Relaxed surfaces of CuAlS2 (I-42d)

Miller indices refer to the conventional cell with roughly a = 5.3 Å, c = 10.5 Å. A slab's termination, or an adsorbate's site, needn't be the most stable one. Unless it was free, the lattice is the bulk crystal's, which may come from another functional.

A (110) slab with H added as an adsorbate (Al4Cu4HS8, net moment 1 μB), relaxed in RPBE with the first 8 atoms held:
17
Lattice="6.5493 0 0 -2.1034 6.2024 0 0 0 19.9339" pbc="T T F"
S 2.303 5.387 5.49
S -0.003 2.259 5.868
Cu 2.004 3.336 6.341
Al 6.139 0.111 6.436
Cu 1.514 6.077 7.553
Al -0.989 3.079 7.741
S -0.904 5.381 7.744
S 3.395 2.286 7.821
S 0.108 2.314 9.638
Al 2.33 3.064 9.736
S 2.337 5.367 9.65
Cu -1.931 6.109 9.777
Cu 5.265 3.331 11.181
S 3.297 2.279 11.615
S -0.849 5.438 11.641
Al 1.308 6.154 11.642
H 2.194 5.699 12.873
